Relaxed surfaces of CuZnGa2Mn4 (R-3m)

Miller indices refer to the conventional cell with roughly a = 4.3 Å, c = 21.0 Å. A slab's termination, or an adsorbate's site, needn't be the most stable one. Unless it was free, the lattice is the bulk crystal's, which may come from another functional.

A (01-18) slab (5 Cu, 10 Ga, 20 Mn and 5 Zn atoms), relaxed in r2SCAN:
40
Lattice="4.2628 0 0 0 12.179 0 0 0 23.0464" pbc="T T F"
Ga 0 3.479 7.037
Zn 0 0.43 7.111
Mn 2.131 8.005 7.094
Ga 0 9.506 7.057
Mn 2.131 11.032 7.078
Mn 2.131 1.985 7.163
Mn 2.131 4.941 7.167
Cu 0 6.542 7.411
Ga 2.131 0.491 9.341
Mn 0 1.965 9.342
Mn 0 4.932 9.343
Ga 2.131 6.529 9.316
Zn 2.131 9.577 9.319
Mn 0 11.122 9.332
Cu 2.131 3.425 9.379
Mn 0 8.086 9.392
Cu 0 0.486 11.522
Ga 0 3.47 11.507
Mn 2.131 5.017 11.482
Zn 0 6.574 11.521
Ga 0 9.681 11.537
Mn 2.131 11.172 11.482
Mn 2.131 1.981 11.568
Mn 2.131 8.133 11.565
Ga 2.131 0.481 13.709
Mn 0 2.029 13.714
Zn 2.131 3.576 13.73
Mn 0 5.065 13.653
Ga 2.131 6.621 13.731
Mn 0 8.217 13.699
Cu 2.131 9.724 13.669
Mn 0 11.184 13.703
Cu 0 6.61 15.633
Zn 0 0.542 15.933
Mn 2.131 8.209 15.878
Mn 2.131 11.165 15.885
Mn 2.131 2.12 15.971
Ga 0 3.646 15.988
Mn 2.131 5.147 15.954
Ga 0 9.669 16.007

A (11-20) slab (5 Cu, 10 Ga, 20 Mn and 5 Zn atoms), relaxed in r2SCAN:
40
Lattice="7.3834 0 0 2.4611 7.1704 0 0 0 22.8056" pbc="T T F"
Zn 4.918 3.59 6.909
Mn 4.917 0.905 7.091
Ga 2.428 1.783 7.051
Mn 7.365 2.675 7.065
Mn 2.473 4.506 7.065
Ga 7.411 5.402 7.053
Mn 4.92 6.276 7.092
Cu 7.379 0.004 7.272
Ga 6.167 1.757 9.25
Mn 3.714 2.654 9.224
Mn 6.135 4.51 9.222
Mn 1.268 0.912 9.297
Zn 1.233 3.582 9.26
Ga 3.681 5.405 9.25
Mn 8.583 6.252 9.3
Cu 6.156 7.166 9.265
Mn 4.934 0.879 11.403
Ga 2.5 1.812 11.403
Mn 7.38 2.614 11.403
Zn 4.924 3.583 11.403
Mn 2.467 4.551 11.403
Ga 7.346 5.352 11.403
Mn 4.913 6.285 11.403
Cu 2.464 7.169 11.403
Mn 1.268 0.912 13.509
Zn 1.233 3.582 13.545
Mn 8.583 6.252 13.505
Cu 6.156 7.166 13.541
Ga 6.167 1.757 13.556
Mn 3.714 2.654 13.582
Mn 6.135 4.51 13.583
Ga 3.681 5.405 13.555
Cu 7.379 0.004 15.533
Mn 4.917 0.905 15.715
Mn 7.365 2.675 15.741
Mn 2.473 4.506 15.74
Mn 4.92 6.276 15.714
Ga 2.428 1.783 15.755
Ga 7.411 5.402 15.752
Zn 4.918 3.59 15.897

A (01-15) slab (8 Cu, 16 Ga, 32 Mn and 8 Zn atoms), relaxed in r2SCAN:
64
Lattice="8.5256 0 0 2.1314 9.4484 0 0 0 25.4866" pbc="T T F"
Mn 7.947 7.914 7.491
Cu 10.2 9.294 7.55
Ga 1.651 6.677 7.596
Mn 3.895 7.89 7.704
Ga 5.96 6.359 7.876
Mn 3.694 5.12 8.12
Mn 8.21 5.101 8.295
Zn 5.927 3.772 8.439
Zn 1.744 3.476 8.572
Mn 8.014 2.211 8.674
Ga 1.707 0.798 8.861
Mn 3.981 2.052 8.931
Ga 6.104 0.492 9.155
Mn 5.955 8.644 9.413
Mn 1.947 8.432 9.777
Cu 8.15 7.227 9.956
Cu 4.083 6.921 10.13
Mn 1.762 5.692 10.173
Mn 6.249 5.554 10.465
Ga 3.959 4.295 10.584
Ga 8.366 4.015 10.729
Mn 6.079 2.697 10.848
Mn 2.06 2.576 11.101
Zn 8.312 1.277 11.189
Zn 4.188 0.993 11.438
Mn 4.03 9.178 11.5
Mn 8.553 9.033 11.775
Ga 6.263 7.759 11.939
Ga 2.16 7.44 12.179
Mn 8.379 6.173 12.314
Mn 4.364 6.059 12.542
Cu 2.062 4.802 12.623
Mn 4.162 3.222 12.944
Cu 6.464 4.479 12.862
Mn 8.672 3.109 13.172
Ga 6.366 1.841 13.307
Ga 2.262 1.522 13.546
Mn 8.498 0.249 13.711
Mn 4.495 0.103 13.986
Zn 4.337 8.289 14.047
Zn 8.739 8.005 14.297
Mn 6.465 6.706 14.385
Mn 2.446 6.584 14.637
Ga 8.684 5.267 14.757
Ga 4.567 4.986 14.902
Mn 2.276 3.727 15.021
Mn 6.763 3.589 15.313
Cu 4.443 2.36 15.356
Cu 8.9 2.055 15.53
Mn 6.578 0.849 15.709
Mn 2.57 0.638 16.072
Ga 2.421 8.789 16.331
Mn 4.545 7.229 16.554
Ga 6.818 8.484 16.625
Mn 9.037 7.07 16.812
Zn 6.781 5.806 16.914
Zn 2.598 5.509 17.046
Mn 8.841 4.18 17.191
Mn 4.831 4.161 17.366
Ga 2.566 2.922 17.61
Mn 4.63 1.391 17.782
Ga 6.875 2.604 17.89
Cu 8.982 9.436 17.936
Mn 0.579 1.367 17.995

A (0001) slab (4 Cu, 8 Ga, 16 Mn and 4 Zn atoms), relaxed in r2SCAN with the first 14 atoms held:
32
Lattice="4.2628 0 0 0 7.3834 0 0 0 28.6209" pbc="T T F"
Mn 0 2.461 11.62
Mn 2.131 6.153 11.62
Ga 0 0 12.498
Ga 2.131 3.692 12.498
Mn 2.131 1.231 13.369
Mn 0 4.922 13.369
Zn 0 2.461 14.31
Zn 2.131 6.153 14.31
Mn 0 0 15.252
Mn 2.131 3.692 15.252
Ga 2.131 1.231 16.123
Ga 0 4.922 16.123
Mn 0 2.461 17.001
Mn 2.131 6.153 17.001
Zn 0 7.373 7.343
Mn 2.131 1.336 8.109
Mn 0 4.855 8.169
Ga 2.131 6.182 8.845
Ga 0 2.438 8.968
Mn 2.131 3.722 9.796
Mn 0 7.357 9.915
Cu 2.131 1.246 10.722
Cu 0 4.902 10.786
Cu 2.131 3.712 17.835
Cu 0 7.368 17.899
Mn 2.131 1.257 18.706
Mn 0 4.892 18.825
Ga 2.131 6.176 19.653
Ga 0 2.432 19.776
Mn 2.131 3.759 20.453
Mn 0 7.278 20.512
Zn 2.131 1.241 21.278
